Relaxed surfaces of MgNiO3 (R-3)

Miller indices refer to the conventional cell with roughly a = 4.9 Å, c = 13.5 Å. A slab's termination, or an adsorbate's site, needn't be the most stable one. Unless it was free, the lattice is the bulk crystal's, which may come from another functional.

A (10-14) slab (8 Mg, 8 Ni and 24 O atoms), relaxed in r2SCAN+rVV10 with the first 16 atoms held:
40
Lattice="4.8674 0 0 0 7.1935 0 0 0 24.2137" pbc="T T F"
Mg 0 5.375 10.19
Mg 2.434 6.931 10.494
Ni 2.434 3.159 10.713
O 1.602 1.505 10.831
O 3.073 4.91 10.893
O 3.905 2.37 11.523
O 0.962 6.036 11.792
O 1.794 3.496 12.422
O 3.265 6.901 12.484
Ni 2.434 5.247 12.602
Mg 2.434 1.475 12.821
Mg 0 3.031 13.125
Ni 0 6.453 13.344
O 0.64 1.01 13.524
O 4.036 4.798 13.462
O 1.471 5.664 14.154
O 3.217 0.205 7.149
O 2.009 3.946 7.159
Ni 2.496 5.703 7.476
Mg 2.447 1.954 7.663
Mg 0.243 3.656 7.948
O 0.555 1.632 8.145
O 4.193 5.348 8.071
Ni 4.81 7.056 8.066
O 1.443 6.331 8.821
O 3.411 2.742 9.164
O 4.224 0.199 9.866
O 0.829 3.608 9.888
Ni 4.859 1.945 9.976
O 3.344 2.093 14.432
O 0.763 3.009 15.131
O 4.283 6.742 15.132
Ni 4.835 1.36 15.257
Mg 0.084 4.788 15.537
Mg 2.429 6.588 15.639
Ni 2.401 2.484 15.941
O 1.472 0.956 16.174
O 3.037 4.199 16.263
O 3.835 1.738 16.73
O 1.926 4.999 16.703

A (10-17) slab (12 Mg, 12 Ni and 36 O atoms), relaxed in r2SCAN+rVV10 with the first 24 atoms held:
60
Lattice="4.8674 0 0 -2.4337 10.812 0 0 0 24.7384" pbc="T T F"
O -0.832 3.813 10.474
Mg 0 2.017 10.577
Mg 2.434 0.434 10.661
O 0.832 9.449 10.764
O 1.471 4.821 10.934
Ni 0 7.873 11.281
O 0.64 0.154 11.456
O -0.64 6.131 11.532
Ni 2.434 9.224 11.707
O 3.396 1.464 12.054
O 1.602 7.648 12.224
Mg 2.434 5.851 12.327
Mg 0 4.268 12.411
O 0.832 2.472 12.514
O -0.962 8.656 12.685
Ni 0 0.896 13.032
O 3.073 3.989 13.206
O 1.794 9.966 13.283
Ni 2.434 2.246 13.457
O 0.962 5.299 13.804
O 1.602 0.67 13.975
Mg 0 9.686 14.078
Mg 2.434 8.103 14.162
O 3.265 6.307 14.264
O 0.928 1.616 7.13
O -1.842 8.431 7.61
Mg 0.043 3.17 7.83
O 2.984 3.281 7.845
Ni 0.15 0.174 7.873
O 1.918 9.289 8.096
Ni 2.461 1.571 8.181
O 0.945 4.699 8.558
O -0.601 10.744 8.67
Mg -0.081 8.899 8.767
O 4.003 1.167 9.025
O 3.341 5.588 8.989
Mg 2.418 7.248 9.071
Ni 2.428 4.078 9.463
O 0.578 7.14 9.638
O 1.737 2.354 9.758
Ni -0.008 5.383 9.97
O -1.482 8.427 10.326
O 3.916 1.692 14.412
Ni 2.441 4.737 14.768
O 0.697 7.766 14.981
O 1.856 2.98 15.1
Ni 0.005 6.042 15.275
Mg 0.016 2.872 15.668
O -0.907 4.532 15.749
O -1.569 8.952 15.714
Mg 2.515 1.221 15.972
O 0.601 10.188 16.068
O 1.489 5.42 16.18
O 0.516 0.83 16.643
Ni -0.027 8.549 16.557
O -0.55 6.839 16.893
Mg 2.39 6.949 16.909
Ni 2.284 9.946 16.866
O 4.276 1.689 17.128
O 1.506 8.504 17.609

A (01-12) slab (6 Mg, 6 Ni and 18 O atoms), relaxed in r2SCAN+rVV10:
30
Lattice="4.8674 0 0 0 5.2966 0 0 0 23.8092" pbc="T T F"
O 0.626 3.412 7.239
O 1.579 0.927 7.348
Mg 2.351 4.266 7.572
Ni 0.047 1.829 7.797
O 3.871 0.311 8.207
O 3.386 2.713 8.337
Ni 2.439 1.218 8.953
Mg 4.84 4.129 9.096
O 0.86 2.131 9.367
O 1.773 4.87 9.517
O 3.094 1.238 10.725
O 4.03 3.982 10.907
Mg 4.853 2.014 11.151
Ni 2.433 4.887 11.263
O 1.468 3.391 11.849
O 0.966 0.493 11.961
Ni 0.001 4.293 12.546
Mg 2.448 1.869 12.658
O 3.271 5.198 12.902
O 4.208 2.645 13.084
O 0.66 4.31 14.292
O 1.574 1.753 14.442
Mg 2.462 5.051 14.713
Ni 4.862 2.666 14.856
O 3.915 1.171 15.472
O 3.431 3.572 15.602
Ni 2.387 2.055 16.012
Mg 0.082 4.914 16.237
O 0.855 2.957 16.461
O 1.808 0.472 16.571

A (10-14) slab (16 Mg, 16 Ni and 48 O atoms), relaxed in r2SCAN+rVV10:
80
Lattice="7.1935 0 0 0 9.7349 0 0 0 25.1127" pbc="T T F"
O 2.812 6.314 7.452
O 6.644 4.336 7.557
O 0.324 5.443 7.826
O 3.539 3.867 7.908
O 0.106 0.531 8.082
O 3.523 8.964 8.139
Ni 2.059 4.861 8.225
Ni 1.818 9.698 8.418
Mg 5.319 0.042 8.582
Mg 5.028 4.832 8.583
Mg 6.953 2.461 8.652
Mg 6.951 7.094 8.851
Ni 3.165 7.314 8.934
Ni 3.162 2.474 8.99
O 1.515 3.245 9.031
O 1.462 7.979 9.036
O 4.937 1.894 9.052
O 4.967 6.721 9.061
O 2.409 1.008 9.765
O 2.48 5.782 9.768
O 6.078 8.737 10.04
O 6.011 3.945 10.086
O 6.905 1.62 10.733
O 3.508 7.956 10.686
O 3.513 3.091 10.76
O 6.925 6.443 10.775
Ni 5.261 2.448 10.859
Ni 5.258 7.304 10.86
Mg 1.473 2.448 11.053
Mg 1.508 7.303 11.09
Mg 3.027 0.011 11.377
Mg 3.014 4.861 11.466
Ni 6.476 0.006 11.582
Ni 6.443 4.862 11.638
O 4.811 0.815 11.664
O 4.792 5.695 11.724
O 1.006 4.221 11.816
O 1.028 9.104 11.753
O 5.665 3.38 12.433
O 5.681 8.262 12.404
O 2.135 1.488 12.679
O 2.119 6.34 12.708
O 6.794 0.646 13.297
O 2.989 4.053 13.449
O 6.772 5.499 13.36
O 3.007 8.907 13.388
Ni 1.357 0.006 13.475
Ni 1.324 4.861 13.531
Mg 4.786 0.006 13.647
Mg 4.773 4.857 13.736
Mg 6.292 7.299 14.023
Mg 6.327 2.419 14.06
Ni 2.539 2.419 14.254
Ni 2.542 7.298 14.252
O 0.874 8.159 14.337
O 4.286 1.776 14.352
O 0.895 3.248 14.38
O 4.292 6.647 14.427
O 1.788 0.923 15.027
O 1.722 5.865 15.073
O 5.39 3.859 15.348
O 5.32 8.821 15.344
O 6.285 1.622 16.082
Ni 4.637 2.394 16.123
O 2.863 2.973 16.06
O 6.338 6.623 16.076
O 2.832 7.882 16.051
Ni 4.635 7.288 16.179
Mg 0.849 7.508 16.262
Mg 2.772 0.035 16.53
Mg 0.847 2.407 16.46
Mg 2.481 4.826 16.53
Ni 5.982 4.905 16.695
Ni 5.741 0.006 16.888
O 0.501 4.336 17.031
O 4.277 5.639 16.973
O 4.261 1 17.204
O 0.282 9.159 17.287
O 1.156 0.531 17.556
O 4.988 8.288 17.661
